Relaxed structures: I4/mmm BaO2(001) on P4/nmm SrTiN2(001)

1 cell of BaO2(001) on 1 of SrTiN2(001), with [010] along [100]; the film is strained by +2.3% and +2.3% in the plane and −0.7% along its normal. The learned potential PET-MAD placed the film on the substrate, for up to three pairs of terminations. DFT then relaxed up to 6 Å on each side of the interface, with the rest of the substrate held and the rest of the film rigid, and the same atoms of each slab alone.

The interface (6 Ba, 12 N, 12 O, 6 Sr and 6 Ti atoms), relaxed in r2SCAN+rVV10:
42
Lattice="3.877 0 0 0 3.877 0 0 0 56" pbc="T T F"
Sr 0.007 1.942 7.346
N 1.942 0 7.503
Ti 1.94 0.003 9.319
N 3.875 0.002 9.979
N 1.935 1.941 9.98
Ti 0 1.94 10.636
N 0 1.939 12.464
Sr 1.939 0 12.571
Sr 0 1.939 15.061
N 1.939 0 15.167
Ti 1.939 0 16.996
N 0 0 17.662
N 1.939 1.939 17.662
Ti 0 1.939 18.328
N 0 1.939 20.157
Sr 1.939 0 20.263
Sr 0 1.939 22.753
N 1.939 0 22.86
Ti 1.939 0 24.68
N 0 0 25.35
N 1.939 1.939 25.35
Ti 0 1.939 26.021
N 0 1.94 27.84
Sr 1.939 0 27.884
O 1.939 0.003 30.227
Ba 0 1.94 30.896
O 1.94 0.006 31.687
O 0.001 1.945 33.567
Ba 1.94 0.003 34.321
O 0.002 1.945 35.049
O 1.941 0.006 36.941
Ba 0.002 1.945 37.687
O 1.941 0.006 38.432
O 0.002 1.945 40.324
Ba 1.941 0.006 41.069
O 0.002 1.945 41.814
O 1.941 0.006 43.706
Ba 3.871 1.937 44.443
O 1.934 0.006 45.185
O 3.873 1.941 47.052
Ba 1.933 3.868 47.789
O 3.873 1.935 48.547

The strained slab of I4/mmm BaO2(001) alone (6 Ba and 12 O atoms), relaxed in r2SCAN+rVV10:
18
Lattice="3.877 0 0 0 3.877 0 0 0 32" pbc="T T F"
O 1.942 0.007 6.822
Ba 0.002 1.945 7.594
O 1.941 0.011 8.311
O 0.003 1.952 10.196
Ba 1.943 0.009 10.933
O 0.006 1.952 11.673
O 1.945 0.014 13.565
Ba 0.006 1.952 14.31
O 1.945 0.014 15.056
O 0.006 1.953 16.948
Ba 1.945 0.014 17.693
O 0.006 1.952 18.438
O 1.945 0.014 20.33
Ba 3.875 1.945 21.067
O 1.938 0.014 21.808
O 0 1.948 23.675
Ba 1.936 3.876 24.412
O 3.877 1.943 25.171
